Relaxed structures: Pnma GeS(100) on Pnma AlO2H(100)

4 cells of GeS(100) on 5 of AlO2H(100), with [001] along [001]; the film is strained by −1.1% and −1.7% in the plane and +0.7% along its normal. The learned potential PET-MAD placed the film on the substrate, for up to three pairs of terminations. DFT then relaxed up to 6 Å on each side of the interface, with the rest of the substrate held and the rest of the film rigid, and the same atoms of each slab alone.

The interface (40 Al, 40 Ge, 40 H, 80 O and 40 S atoms), relaxed in r2SCAN+rVV10:
240
Lattice="0 4.3595 0 -14.1701 0 0 0 0 60.48" pbc="T T F"
H -13.46 1.529 7.817
H -10.626 1.529 7.817
H -7.792 1.529 7.817
H -4.958 1.529 7.817
H -2.124 1.529 7.817
O -13.46 0.562 7.851
O -10.627 0.562 7.851
O -7.792 0.562 7.851
O -4.958 0.562 7.851
O -2.124 0.562 7.851
Al -12.044 4.172 8.856
Al -9.21 4.172 8.856
Al -6.376 4.172 8.856
Al -3.542 4.172 8.856
Al -0.708 4.172 8.856
O -13.461 3.039 9.265
O -10.627 3.039 9.265
O -7.793 3.039 9.265
O -4.959 3.039 9.265
O -2.125 3.039 9.265
O -12.044 0.897 10.297
O -9.21 0.897 10.297
O -6.376 0.897 10.297
O -3.542 0.897 10.297
O -0.708 0.897 10.297
Al -13.461 1.977 10.767
Al -10.627 1.977 10.767
Al -7.793 1.977 10.767
Al -4.959 1.977 10.767
Al -2.125 1.977 10.767
H -12.046 3.987 11.301
H -9.212 3.987 11.301
H -6.378 3.987 11.301
H -3.544 3.987 11.301
H -0.71 3.987 11.301
O -12.044 3.042 11.622
O -9.21 3.042 11.622
O -6.376 3.042 11.622
O -3.542 3.042 11.622
O -0.708 3.042 11.622
O -13.462 1.313 12.64
O -10.628 1.313 12.64
O -7.794 1.313 12.64
O -4.96 1.313 12.64
O -2.126 1.313 12.64
H -13.462 0.367 12.982
H -10.628 0.367 12.982
H -7.794 0.367 12.982
H -4.96 0.367 12.982
H -2.126 0.367 12.982
Al -12.045 2.384 13.477
Al -9.211 2.384 13.477
Al -6.377 2.384 13.477
Al -3.542 2.384 13.477
Al -0.709 2.384 13.477
O -13.462 3.457 13.99
O -10.628 3.457 13.99
O -7.794 3.457 13.99
O -4.96 3.457 13.99
O -2.126 3.457 13.99
O -12.045 1.278 14.968
O -9.211 1.278 14.968
O -6.377 1.278 14.968
O -3.542 1.278 14.968
O -0.709 1.278 14.968
Al -13.462 0.204 15.482
Al -10.628 0.204 15.482
Al -7.794 0.204 15.482
Al -4.96 0.204 15.482
Al -2.126 0.204 15.482
H -12.045 2.547 15.977
H -9.211 2.547 15.977
H -6.377 2.547 15.977
H -3.542 2.547 15.977
H -0.709 2.547 15.977
O -12.045 3.492 16.318
O -9.211 3.492 16.318
O -6.377 3.492 16.318
O -3.542 3.492 16.318
O -0.709 3.492 16.318
O -13.462 0.867 17.329
O -10.628 0.867 17.329
O -7.794 0.867 17.329
O -4.96 0.867 17.329
O -2.126 0.867 17.329
H -13.462 1.812 17.67
H -10.628 1.812 17.67
H -7.794 1.812 17.67
H -4.96 1.812 17.67
H -2.126 1.812 17.67
Al -12.045 4.155 18.165
Al -9.211 4.155 18.165
Al -6.377 4.155 18.165
Al -3.542 4.155 18.165
Al -0.709 4.155 18.165
O -13.462 3.082 18.679
O -10.628 3.082 18.679
O -7.794 3.082 18.679
O -4.96 3.082 18.679
O -2.126 3.082 18.679
O -12.045 0.902 19.657
O -9.211 0.902 19.657
O -6.377 0.902 19.657
O -3.542 0.902 19.657
O -0.709 0.902 19.657
Al -13.462 1.976 20.17
Al -10.628 1.976 20.17
Al -7.794 1.976 20.17
Al -4.96 1.976 20.17
Al -2.126 1.976 20.17
H -12.045 3.992 20.665
H -9.211 3.992 20.665
H -6.377 3.992 20.665
H -3.542 3.992 20.665
H -0.709 3.992 20.665
O -12.045 3.047 21.007
O -9.211 3.047 21.007
O -6.377 3.047 21.007
O -3.542 3.047 21.007
O -0.709 3.047 21.007
O -13.463 1.314 22.023
O -10.632 1.315 22.019
O -7.793 1.315 22.02
O -4.964 1.316 22.019
O -2.123 1.313 22.018
H -13.464 0.368 22.33
H -10.632 0.37 22.327
H -7.799 0.368 22.326
H -4.958 0.369 22.327
H -2.125 0.367 22.326
Al -12.047 2.373 22.889
Al -9.213 2.377 22.883
Al -6.378 2.38 22.878
Al -3.543 2.378 22.88
Al -0.71 2.374 22.888
O -13.463 3.443 23.373
O -10.63 3.444 23.371
O -2.126 3.446 23.367
O -7.795 3.45 23.359
O -4.962 3.451 23.358
O -9.211 1.285 24.346
O -3.545 1.287 24.341
O -12.047 1.286 24.364
O -6.379 1.311 24.373
O -0.709 1.29 24.366
Al -13.464 0.186 24.798
Al -10.627 0.191 24.793
Al -7.793 0.192 24.786
Al -4.962 0.194 24.784
Al -2.131 0.193 24.79
O -6.376 3.802 25.793
O -0.719 3.845 25.849
O -9.204 3.868 25.845
O -3.551 3.876 25.842
H -6.375 2.839 25.882
O -12.042 3.852 25.858
H -12.042 2.93 26.143
H -0.721 2.916 26.109
H -9.198 2.976 26.21
H -3.556 2.992 26.225
Ge -11.816 0.969 28.561
Ge -8.272 0.963 28.574
Ge -4.736 0.956 28.581
Ge -1.189 0.966 28.559
S -10.049 3.747 28.914
S -6.508 3.736 28.935
S -2.955 3.744 28.927
S -13.587 3.75 28.894
S -11.821 1.566 30.917
S -8.279 1.566 30.921
S -4.73 1.562 30.925
S -1.182 1.564 30.914
Ge -13.587 3.168 31.251
Ge -10.052 3.161 31.266
Ge -6.504 3.158 31.279
Ge -2.954 3.155 31.274
Ge -11.816 4.231 33.901
Ge -8.273 4.231 33.901
Ge -4.731 4.231 33.901
Ge -1.188 4.231 33.901
S -13.587 1.475 34.195
S -10.045 1.475 34.195
S -6.502 1.475 34.195
S -2.96 1.475 34.195
S -11.814 3.655 36.283
S -8.271 3.655 36.283
S -4.728 3.655 36.283
S -1.186 3.655 36.283
Ge -13.585 2.053 36.577
Ge -10.043 2.053 36.577
Ge -6.5 2.053 36.577
Ge -2.957 2.053 36.577
Ge -11.818 0.935 39.197
Ge -8.276 0.935 39.197
Ge -4.733 0.935 39.197
Ge -1.19 0.935 39.197
S -13.589 3.691 39.491
S -10.047 3.691 39.491
S -6.504 3.691 39.491
S -2.962 3.691 39.491
S -11.815 1.511 41.579
S -8.273 1.511 41.579
S -4.73 1.511 41.579
S -1.187 1.511 41.579
Ge -13.586 3.114 41.873
Ge -10.044 3.114 41.873
Ge -6.501 3.114 41.873
Ge -2.959 3.114 41.873
Ge -11.816 4.231 44.495
Ge -8.273 4.231 44.495
Ge -4.731 4.231 44.495
Ge -1.188 4.231 44.495
S -13.587 1.475 44.788
S -10.045 1.475 44.788
S -6.502 1.475 44.788
S -2.96 1.475 44.788
S -11.814 3.655 46.877
S -8.271 3.655 46.877
S -4.728 3.655 46.877
S -1.186 3.655 46.877
Ge -13.585 2.053 47.171
Ge -10.043 2.053 47.171
Ge -6.5 2.053 47.171
Ge -2.957 2.053 47.171
Ge -11.812 1.069 49.92
Ge -8.269 1.069 49.92
Ge -4.727 1.069 49.92
Ge -1.184 1.069 49.92
S -13.584 3.823 50.219
S -10.041 3.823 50.219
S -6.498 3.823 50.219
S -2.956 3.823 50.219
S -11.813 1.655 52.269
S -8.271 1.655 52.269
S -4.728 1.655 52.269
S -1.186 1.655 52.269
Ge -13.587 3.264 52.579
Ge -10.045 3.264 52.579
Ge -6.502 3.264 52.579
Ge -2.96 3.264 52.579

The strained slab of Pnma GeS(100) alone (40 Ge and 40 S atoms), relaxed in r2SCAN+rVV10:
80
Lattice="0 4.3595 0 -14.1701 0 0 0 0 38.4" pbc="T T F"
Ge -11.82 0.981 7.204
Ge -8.277 0.981 7.204
Ge -4.735 0.981 7.204
Ge -1.193 0.981 7.204
S -13.591 3.74 7.497
S -10.049 3.739 7.497
S -6.506 3.739 7.497
S -2.964 3.739 7.497
S -11.821 1.546 9.553
S -8.278 1.547 9.552
S -4.735 1.547 9.552
S -1.194 1.549 9.552
Ge -13.592 3.151 9.851
Ge -10.05 3.151 9.851
Ge -6.506 3.151 9.851
Ge -2.965 3.152 9.851
Ge -11.818 4.148 12.562
Ge -8.276 4.148 12.562
Ge -4.733 4.148 12.562
Ge -1.191 4.148 12.562
S -13.59 1.392 12.856
S -10.047 1.392 12.856
S -6.505 1.392 12.856
S -2.962 1.392 12.856
S -11.816 3.571 14.944
S -8.273 3.571 14.944
S -4.731 3.571 14.944
S -1.188 3.571 14.944
Ge -13.587 1.969 15.238
Ge -10.045 1.969 15.238
Ge -6.502 1.969 15.238
Ge -2.96 1.969 15.238
Ge -11.82 0.851 17.858
Ge -8.278 0.851 17.858
Ge -4.736 0.851 17.858
Ge -1.193 0.851 17.858
S -13.592 3.608 18.153
S -10.049 3.608 18.153
S -6.507 3.608 18.153
S -2.964 3.608 18.153
S -11.818 1.427 20.241
S -8.275 1.427 20.241
S -4.732 1.427 20.241
S -1.19 1.427 20.241
Ge -13.589 3.03 20.535
Ge -10.046 3.03 20.535
Ge -6.504 3.03 20.535
Ge -2.961 3.03 20.535
Ge -11.818 4.148 23.156
Ge -8.276 4.148 23.156
Ge -4.733 4.148 23.156
Ge -1.191 4.148 23.156
S -13.59 1.392 23.45
S -10.047 1.392 23.45
S -6.505 1.392 23.45
S -2.962 1.392 23.45
S -11.816 3.571 25.538
S -8.273 3.571 25.538
S -4.731 3.571 25.538
S -1.188 3.571 25.538
Ge -13.587 1.969 25.832
Ge -10.045 1.969 25.832
Ge -6.502 1.969 25.832
Ge -2.96 1.969 25.832
Ge -11.814 0.986 28.581
Ge -8.272 0.986 28.581
Ge -4.729 0.986 28.581
Ge -1.187 0.986 28.581
S -13.586 3.74 28.88
S -10.043 3.74 28.88
S -6.501 3.74 28.88
S -2.958 3.74 28.88
S -11.816 1.571 30.93
S -8.273 1.571 30.93
S -4.731 1.571 30.93
S -1.188 1.571 30.93
Ge -13.59 3.18 31.241
Ge -10.047 3.18 31.241
Ge -6.505 3.18 31.241
Ge -2.962 3.18 31.241
